Relaxed surfaces of GdNi7O12 (Im-3)

Miller indices refer to the conventional cell with roughly a = 7.2 Å. A slab's termination, or an adsorbate's site, needn't be the most stable one. Unless it was free, the lattice is the bulk crystal's, which may come from another functional.

A (110) slab with O2H added as an adsorbate (Gd4HNi28O50, net moment 15.5 μB), relaxed in RPBE with the first 42 atoms held:
83
Lattice="6.3111 0 0 -2.1037 11.9003 0 0 0 25.686" pbc="T T F"
O 5.378 3.29 6
O 0.242 2.815 6.182
O 4.153 10.109 7.144
O 4.615 0.494 7.159
O 2.143 4.21 7.172
O 0.434 6.477 7.155
O 2.302 1.586 7.345
O 4.385 7.549 7.35
Ni 1.975 5.846 7.931
Ni 4.045 11.774 7.918
Ni 1.058 2.937 8.005
Ni 3.123 0.017 8.081
Gd 4.068 2.88 8.109
Ni 5.247 5.975 8.074
Gd -0.156 8.819 8.141
Ni 3.175 8.874 8.065
O 1.901 10.258 8.645
O -0.162 4.342 8.679
O 1.936 7.596 8.737
O -0.615 11.187 8.737
O -0.165 1.612 8.77
O 3.618 5.276 8.776
O 2.15 3.065 9.642
O 3.639 1.014 9.704
O -0.563 6.997 9.689
O 4.287 9.039 9.693
O 4.783 3.382 10.501
O 0.575 9.332 10.501
Ni 2.104 1.488 10.605
Ni 5.259 1.488 10.605
Ni 0 4.463 10.605
Ni 3.156 4.463 10.605
Ni 1.052 7.438 10.605
Ni 4.207 7.438 10.605
Ni -1.052 10.413 10.605
Ni 2.104 10.413 10.605
O 1.528 5.543 10.709
O 3.632 11.494 10.709
O 0.575 1.938 11.593
O 4.123 5.846 11.593
O 2.679 7.888 11.593
O -0.085 11.797 11.593
O 4.342 1.334 12.303
O 2.663 3.6 12.295
O 0.198 7.288 12.427
O -1.429 9.626 12.376
O 0.118 4.563 12.477
O 2.2 10.481 12.475
Ni 3.13 0.081 13.149
Ni 4.216 2.999 13.128
Gd 2.143 5.87 13.116
Gd 6.29 0.033 13.19
Ni 1.018 2.999 13.205
Ni 5.255 5.934 13.167
Ni 3.263 8.867 13.163
Ni 0.056 8.948 13.251
O 1.884 1.445 13.907
O 4.028 7.239 13.901
O 5.7 2.366 14.027
O 4.095 4.61 14.014
O 1.556 8.487 14.339
O 0.067 10.51 14.316
O 3.653 9.954 14.735
O 1.474 4.106 14.802
O 4.063 0.194 14.947
O -0.14 6.067 14.94
Ni 1.847 10.262 14.921
O 0.419 0.262 15.662
Ni 2.008 1.28 15.753
Ni 5.149 1.573 15.768
Ni 3.113 4.342 15.794
Ni -0.119 4.373 15.796
Ni 4.385 6.837 15.786
Ni 0.934 7.405 15.83
Ni -1.22 10.26 15.941
O 2.52 6.343 16.037
O 3.433 2.476 16.097
O -0.745 8.328 16.244
O -0.08 2.764 16.613
O 4.647 4.996 16.638
O -0.072 10.735 17.35
O 2.236 0.294 17.542
H 1.463 0.525 18.098

A (110) slab with O2H added as an adsorbate (Gd4HNi28O50, net moment 15.4 μB), relaxed in RPBE with the first 42 atoms held:
83
Lattice="6.3111 0 0 -2.1037 11.9003 0 0 0 25.686" pbc="T T F"
O 5.378 3.29 6
O 0.242 2.815 6.182
O 4.153 10.109 7.144
O 4.615 0.494 7.159
O 2.143 4.21 7.172
O 0.434 6.477 7.155
O 2.302 1.586 7.345
O 4.385 7.549 7.35
Ni 1.975 5.846 7.931
Ni 4.045 11.774 7.918
Ni 1.058 2.937 8.005
Ni 3.123 0.017 8.081
Gd 4.068 2.88 8.109
Ni 5.247 5.975 8.074
Gd -0.156 8.819 8.141
Ni 3.175 8.874 8.065
O 1.901 10.258 8.645
O -0.162 4.342 8.679
O 1.936 7.596 8.737
O -0.615 11.187 8.737
O -0.165 1.612 8.77
O 3.618 5.276 8.776
O 2.15 3.065 9.642
O 3.639 1.014 9.704
O -0.563 6.997 9.689
O 4.287 9.039 9.693
O 4.783 3.382 10.501
O 0.575 9.332 10.501
Ni 2.104 1.488 10.605
Ni 5.259 1.488 10.605
Ni 0 4.463 10.605
Ni 3.156 4.463 10.605
Ni 1.052 7.438 10.605
Ni 4.207 7.438 10.605
Ni -1.052 10.413 10.605
Ni 2.104 10.413 10.605
O 1.528 5.543 10.709
O 3.632 11.494 10.709
O 0.575 1.938 11.593
O 4.123 5.846 11.593
O 2.679 7.888 11.593
O -0.085 11.797 11.593
O 4.325 1.347 12.291
O 2.666 3.593 12.29
O 0.198 7.293 12.423
O -1.419 9.63 12.378
O 0.12 4.561 12.471
O 2.2 10.476 12.501
Ni 4.219 3.006 13.122
Gd 2.143 5.868 13.102
Gd 6.236 0.044 13.202
Ni 3.106 0.096 13.164
Ni 1.021 2.99 13.192
Ni 5.258 5.93 13.157
Ni 3.277 8.853 13.163
Ni 0.067 8.952 13.255
O 1.844 1.391 13.945
O 4.027 7.225 13.903
O 5.695 2.392 14.031
O 4.099 4.615 14.007
O 0.081 10.519 14.327
O 1.552 8.46 14.352
O 3.706 9.94 14.737
O 4.237 0.192 14.78
O 1.512 4.129 14.779
O -0.127 6.054 14.919
Ni 1.885 10.256 14.918
Ni 1.766 1.558 15.819
Ni 5.139 1.563 15.781
Ni -0.061 4.37 15.767
Ni 3.139 4.368 15.812
Ni 4.387 6.784 15.772
Ni 0.939 7.362 15.843
O 0.368 0.337 15.903
Ni -1.166 10.152 15.927
O 3.357 2.514 16.122
O 2.542 6.327 16.086
O -0.766 8.268 16.245
O 0.093 2.723 16.557
O 4.704 4.962 16.643
O 1.337 10.007 17.042
O 0.058 10.716 17.213
H 1.908 10.544 17.632

A (110) slab with OH added as an adsorbate (Gd4HNi28O49, net moment 17.1 μB), relaxed in RPBE with the first 42 atoms held:
82
Lattice="6.3111 0 0 -2.1037 11.9003 0 0 0 25.686" pbc="T T F"
O 5.378 3.29 6
O 0.242 2.815 6.182
O 4.153 10.109 7.144
O 4.615 0.494 7.159
O 2.143 4.21 7.172
O 0.434 6.477 7.155
O 2.302 1.586 7.345
O 4.385 7.549 7.35
Ni 1.975 5.846 7.931
Ni 4.045 11.774 7.918
Ni 1.058 2.937 8.005
Ni 3.123 0.017 8.081
Gd 4.068 2.88 8.109
Ni 5.247 5.975 8.074
Gd -0.156 8.819 8.141
Ni 3.175 8.874 8.065
O 1.901 10.258 8.645
O -0.162 4.342 8.679
O 1.936 7.596 8.737
O -0.615 11.187 8.737
O -0.165 1.612 8.77
O 3.618 5.276 8.776
O 2.15 3.065 9.642
O 3.639 1.014 9.704
O -0.563 6.997 9.689
O 4.287 9.039 9.693
O 4.783 3.382 10.501
O 0.575 9.332 10.501
Ni 2.104 1.488 10.605
Ni 5.259 1.488 10.605
Ni 0 4.463 10.605
Ni 3.156 4.463 10.605
Ni 1.052 7.438 10.605
Ni 4.207 7.438 10.605
Ni -1.052 10.413 10.605
Ni 2.104 10.413 10.605
O 1.528 5.543 10.709
O 3.632 11.494 10.709
O 0.575 1.938 11.593
O 4.123 5.846 11.593
O 2.679 7.888 11.593
O -0.085 11.797 11.593
O 4.309 1.334 12.319
O 2.677 3.621 12.326
O 0.205 7.283 12.4
O -1.431 9.632 12.374
O 0.128 4.561 12.482
O 2.213 10.49 12.486
Gd 6.273 0.055 13.08
Ni -1.028 5.947 13.148
Gd 2.175 5.904 13.109
Ni 3.236 8.898 13.15
Ni 3.116 0.074 13.224
Ni 1.026 2.996 13.219
Ni 4.225 2.997 13.16
Ni 0.072 8.942 13.221
O 4.05 7.273 13.908
O 1.847 1.394 13.961
O 5.701 2.315 14.045
O 4.15 4.625 14.04
O 1.577 8.453 14.216
O 0.067 10.491 14.344
O 3.645 10.026 14.683
O 1.499 4.191 14.804
Ni 1.862 10.234 15.05
O 4.055 0.191 15.089
O -0.091 6.182 15.119
Ni 4.426 6.64 15.683
Ni 5.255 1.507 15.801
Ni 1.836 1.557 15.845
Ni -0.023 4.41 15.843
Ni 3.112 4.412 15.836
Ni -1.184 10.191 15.811
Ni 0.949 7.551 15.955
O 0.501 0.262 16.051
O 3.333 2.584 16.132
O 2.604 6.397 16.08
O -0.76 8.39 16.257
O 0.143 2.725 16.55
O 4.689 5.013 16.7
O 1.749 9.083 16.776
H 2.657 8.824 17.024

A (110) slab with OH added as an adsorbate (Gd4HNi28O49, net moment 15.6 μB), relaxed in RPBE with the first 42 atoms held:
82
Lattice="6.3111 0 0 -2.1037 11.9003 0 0 0 25.686" pbc="T T F"
O 4.75 4.96 6.566
O 0.178 2.685 6.669
O -0.693 8.331 6.884
O 3.395 2.538 7.07
O 2.574 6.356 7.116
O 0.484 0.249 7.243
Ni 0.98 7.409 7.326
Ni 1.87 1.513 7.382
Ni 5.23 1.486 7.383
Ni -0.015 4.362 7.435
Ni 3.175 4.373 7.379
Ni 4.43 6.824 7.381
Ni -1.203 10.144 7.363
O 3.968 0.176 8.074
Ni 1.755 10.251 8.212
O -0.072 6.069 8.282
O 1.548 4.129 8.422
O 3.55 10.009 8.449
O 1.501 8.469 8.897
O -0.016 10.476 8.896
O 5.703 2.3 9.144
O 4.104 4.627 9.162
O 1.884 1.37 9.276
O 4.023 7.285 9.255
Gd 0 0 10.004
Ni 3.156 0 10.004
Ni 1.052 2.975 10.004
Ni 4.207 2.975 10.004
Ni -1.052 5.95 10.004
Gd 2.104 5.95 10.004
Ni 0 8.925 10.004
Ni 3.156 8.925 10.004
O 0.085 4.523 10.709
O 2.188 10.473 10.709
O 4.292 1.324 10.888
O 2.679 3.605 10.888
O 0.085 7.274 10.888
O -1.528 9.556 10.888
O 0.575 1.938 11.593
O 4.123 5.846 11.593
O 2.679 7.888 11.593
O -0.085 11.797 11.593
O 3.676 11.501 12.384
O 1.539 5.554 12.472
Ni 4.252 7.427 12.498
Ni 2.075 1.485 12.561
Ni 5.26 1.482 12.605
Ni -0.026 4.472 12.626
Ni 3.142 4.483 12.62
Ni 1.072 7.459 12.622
Ni -1.02 10.403 12.583
Ni 2.151 10.438 12.571
O 4.748 3.383 12.723
O 0.618 9.35 12.819
O -0.563 6.839 13.4
O 2.093 3.072 13.529
O 4.385 8.983 13.493
O 3.561 1.009 13.568
O -0.193 1.597 14.396
O 3.595 5.285 14.441
O 2.246 10.467 14.407
O -0.662 11.163 14.353
O -0.201 4.324 14.54
O 1.908 7.627 14.476
Gd 4.035 2.85 15.101
Ni 5.23 5.994 15.107
Ni 3.194 8.858 15.065
Ni 0.991 11.868 15.135
Ni 1.027 2.926 15.18
Gd -0.173 8.907 15.246
Ni 3.984 11.748 15.205
Ni 1.956 5.854 15.276
O 4.374 7.55 15.831
O 2.235 1.57 15.857
O 2.108 4.203 16.013
O 0.413 6.483 16.036
O 4.604 0.553 16.056
O 4.104 10.089 16.055
O 0.628 10.669 16.597
O 0.203 2.815 17.013
O 5.359 3.331 17.205
H 1.394 10.824 17.179
